Relaxed surfaces of TaCu2Pt6 (P-31m)

Miller indices refer to the conventional cell with roughly a = 4.8 Å, c = 6.6 Å. A slab's termination, or an adsorbate's site, needn't be the most stable one. Unless it was free, the lattice is the bulk crystal's, which may come from another functional.

A (0001) slab (4 Cu, 12 Pt and 2 Ta atoms), relaxed in RPBE:
18
Lattice="4.9126 0 0 -2.4563 4.2545 0 0 0 25.7912" pbc="T T F"
Pt 3.282 0 7.467
Pt 0.815 1.412 7.467
Pt -1.641 2.842 7.467
Ta 0 0 9.547
Cu 2.456 1.418 9.583
Cu 0 2.836 9.583
Pt 1.62 0 11.664
Pt -0.81 1.403 11.664
Pt 1.646 2.851 11.664
Pt 3.293 0 14.127
Pt 0.81 1.403 14.127
Pt -1.646 2.851 14.127
Ta 0 0 16.244
Cu 2.456 1.418 16.209
Cu 0 2.836 16.209
Pt 1.631 0 18.325
Pt -0.815 1.412 18.325
Pt 1.641 2.842 18.325

A (0001) slab with O added as an adsorbate (12 Cu, 1 O, 36 Pt and 6 Ta atoms), relaxed in RPBE with the first 27 atoms held:
55
Lattice="0 8.5089 0 -7.3689 4.2545 0 0 0 25.7912" pbc="T T F"
Pt -1.641 2.842 6.217
Pt -4.087 4.254 6.217
Pt -6.553 5.667 6.217
Pt -1.641 5.667 6.217
Pt -4.097 7.097 6.217
Pt -6.543 8.509 6.217
Pt -1.631 8.509 6.217
Pt -4.097 9.921 6.217
Pt -6.553 11.351 6.217
Ta 0 0 8.297
Cu -2.456 1.418 8.333
Cu -4.913 2.836 8.333
Cu 0 2.836 8.333
Ta -2.456 4.254 8.297
Cu -4.913 5.673 8.333
Cu 0 5.673 8.333
Cu -2.456 7.091 8.333
Ta -4.913 8.509 8.297
Pt -0.81 1.403 10.414
Pt -3.266 2.851 10.414
Pt -5.749 4.254 10.414
Pt -0.836 4.254 10.414
Pt -3.266 5.657 10.414
Pt -5.723 7.106 10.414
Pt -0.81 7.106 10.414
Pt -3.293 8.509 10.414
Pt -5.723 9.912 10.414
Pt -1.648 2.85 12.878
Pt -4.067 4.26 12.863
Pt -6.559 5.646 12.863
Pt -1.656 5.662 12.885
Pt -4.113 7.111 12.863
Pt -6.532 8.498 12.885
Pt -1.621 8.511 12.878
Pt -4.1 9.912 12.878
Pt -6.55 11.367 12.885
Cu -4.913 5.673 14.936
Cu -2.456 1.418 14.985
Cu -4.876 2.847 14.963
Cu -0.009 2.799 14.963
Ta -2.443 4.24 15.009
Cu 0 5.673 14.951
Cu -2.484 7.117 14.963
Ta -4.907 8.528 15.009
Ta -0.019 8.504 15.009
Pt -5.727 4.255 17.047
Pt -3.278 5.676 17.047
Pt -5.733 7.087 17.047
Pt -0.826 4.27 17.072
Pt -0.802 7.089 17.072
Pt -5.741 9.914 17.072
Pt -0.741 1.453 17.151
Pt -3.344 2.886 17.151
Pt -3.283 8.424 17.151
O -2.456 1.418 18.373

A (0001) slab with O added as an adsorbate (12 Cu, 1 O, 36 Pt and 6 Ta atoms), relaxed in RPBE with the first 27 atoms held:
55
Lattice="0 8.5089 0 -7.3689 4.2545 0 0 0 25.7912" pbc="T T F"
Pt -1.641 2.842 6.217
Pt -4.087 4.254 6.217
Pt -6.553 5.667 6.217
Pt -1.641 5.667 6.217
Pt -4.097 7.097 6.217
Pt -6.543 8.509 6.217
Pt -1.631 8.509 6.217
Pt -4.097 9.921 6.217
Pt -6.553 11.351 6.217
Ta 0 0 8.297
Cu -2.456 1.418 8.333
Cu -4.913 2.836 8.333
Cu 0 2.836 8.333
Ta -2.456 4.254 8.297
Cu -4.913 5.673 8.333
Cu 0 5.673 8.333
Cu -2.456 7.091 8.333
Ta -4.913 8.509 8.297
Pt -0.81 1.403 10.414
Pt -3.266 2.851 10.414
Pt -5.749 4.254 10.414
Pt -0.836 4.254 10.414
Pt -3.266 5.657 10.414
Pt -5.723 7.106 10.414
Pt -0.81 7.106 10.414
Pt -3.293 8.509 10.414
Pt -5.723 9.912 10.414
Pt -1.651 2.86 12.891
Pt -4.078 4.259 12.872
Pt -6.569 5.66 12.873
Pt -1.649 5.661 12.872
Pt -4.105 7.11 12.866
Pt -6.529 8.495 12.879
Pt -1.618 8.519 12.873
Pt -4.092 9.902 12.879
Pt -6.544 11.335 12.893
Cu -4.929 5.7 14.944
Cu -2.472 7.118 14.944
Cu -2.433 1.456 15.004
Cu -4.84 2.829 14.977
Cu -0.044 2.835 15.004
Ta -2.479 4.293 14.997
Cu -0.03 5.606 14.977
Ta -4.918 8.518 15.007
Ta -7.351 12.732 14.98
Pt -5.728 4.261 17.028
Pt -0.826 7.091 17.028
Pt -3.311 5.735 17.062
Pt -5.746 7.12 17.078
Pt -3.294 8.536 17.078
Pt -5.739 9.94 17.07
Pt -0.775 1.343 17.153
Pt -3.328 2.902 17.172
Pt -0.849 4.334 17.172
O -1.636 2.833 18.433

A (0001) slab with OH added as an adsorbate (12 Cu, 1 H, 1 O, 36 Pt and 6 Ta atoms), relaxed in RPBE with the first 27 atoms held:
56
Lattice="0 8.5089 0 -7.3689 4.2545 0 0 0 25.7912" pbc="T T F"
Pt -1.641 2.842 6.217
Pt -4.087 4.254 6.217
Pt -6.553 5.667 6.217
Pt -1.641 5.667 6.217
Pt -4.097 7.097 6.217
Pt -6.543 8.509 6.217
Pt -1.631 8.509 6.217
Pt -4.097 9.921 6.217
Pt -6.553 11.351 6.217
Ta 0 0 8.297
Cu -2.456 1.418 8.333
Cu -4.913 2.836 8.333
Cu 0 2.836 8.333
Ta -2.456 4.254 8.297
Cu -4.913 5.673 8.333
Cu 0 5.673 8.333
Cu -2.456 7.091 8.333
Ta -4.913 8.509 8.297
Pt -0.81 1.403 10.414
Pt -3.266 2.851 10.414
Pt -5.749 4.254 10.414
Pt -0.836 4.254 10.414
Pt -3.266 5.657 10.414
Pt -5.723 7.106 10.414
Pt -0.81 7.106 10.414
Pt -3.293 8.509 10.414
Pt -5.723 9.912 10.414
Pt -1.65 2.846 12.886
Pt -4.073 4.255 12.872
Pt -6.558 5.655 12.873
Pt -1.652 5.669 12.896
Pt -4.108 7.11 12.873
Pt -6.531 8.51 12.879
Pt -1.611 8.51 12.856
Pt -4.105 9.907 12.877
Pt -6.558 11.362 12.873
Cu -0.001 2.833 14.955
Ta -2.453 4.25 15.001
Cu -4.91 5.669 14.952
Cu -2.485 7.145 14.988
Ta -4.886 8.507 15.048
Ta -0.02 8.506 15.002
Cu -7.364 9.929 14.962
Cu -2.475 9.882 14.98
Cu -4.912 11.342 14.953
Pt -0.795 1.418 17.077
Pt -3.264 2.85 17.061
Pt -5.727 4.249 17.07
Pt -0.816 4.252 17.076
Pt -3.262 5.653 17.068
Pt -5.742 7.073 17.066
Pt -0.794 7.084 17.084
Pt -3.257 8.499 17.143
Pt -5.738 9.93 17.072
O -3.382 8.783 19.183
H -4.006 8.131 19.549

A (0001) slab with OH added as an adsorbate (12 Cu, 1 H, 1 O, 36 Pt and 6 Ta atoms), relaxed in RPBE with the first 27 atoms held:
56
Lattice="0 8.5089 0 -7.3689 4.2545 0 0 0 25.7912" pbc="T T F"
Pt -1.641 2.842 6.217
Pt -4.087 4.254 6.217
Pt -6.553 5.667 6.217
Pt -1.641 5.667 6.217
Pt -4.097 7.097 6.217
Pt -6.543 8.509 6.217
Pt -1.631 8.509 6.217
Pt -4.097 9.921 6.217
Pt -6.553 11.351 6.217
Ta 0 0 8.297
Cu -2.456 1.418 8.333
Cu -4.913 2.836 8.333
Cu 0 2.836 8.333
Ta -2.456 4.254 8.297
Cu -4.913 5.673 8.333
Cu 0 5.673 8.333
Cu -2.456 7.091 8.333
Ta -4.913 8.509 8.297
Pt -0.81 1.403 10.414
Pt -3.266 2.851 10.414
Pt -5.749 4.254 10.414
Pt -0.836 4.254 10.414
Pt -3.266 5.657 10.414
Pt -5.723 7.106 10.414
Pt -0.81 7.106 10.414
Pt -3.293 8.509 10.414
Pt -5.723 9.912 10.414
Pt -1.649 2.857 12.873
Pt -4.078 4.253 12.874
Pt -6.564 5.654 12.876
Pt -1.644 5.658 12.874
Pt -4.104 7.108 12.872
Pt -6.525 8.503 12.865
Pt -1.614 8.511 12.876
Pt -4.101 9.903 12.865
Pt -6.546 11.338 12.92
Cu -4.931 5.681 14.947
Cu -2.454 7.111 14.947
Cu -2.473 1.451 14.966
Cu -4.841 2.832 15.003
Cu -0.02 2.867 14.966
Ta -2.463 4.266 15.008
Cu -0.032 5.608 15.003
Ta -4.921 8.524 15.006
Ta -7.362 12.752 14.998
Pt -0.801 1.387 17.033
Pt -3.313 5.738 17.039
Pt -3.26 2.887 17.132
Pt -5.739 4.262 17.075
Pt -0.87 4.266 17.132
Pt -5.749 7.111 17.071
Pt -0.822 7.101 17.075
Pt -3.284 8.534 17.071
Pt -5.734 9.932 17.089
O -1.935 3.352 18.977
H -2.371 4.106 19.415
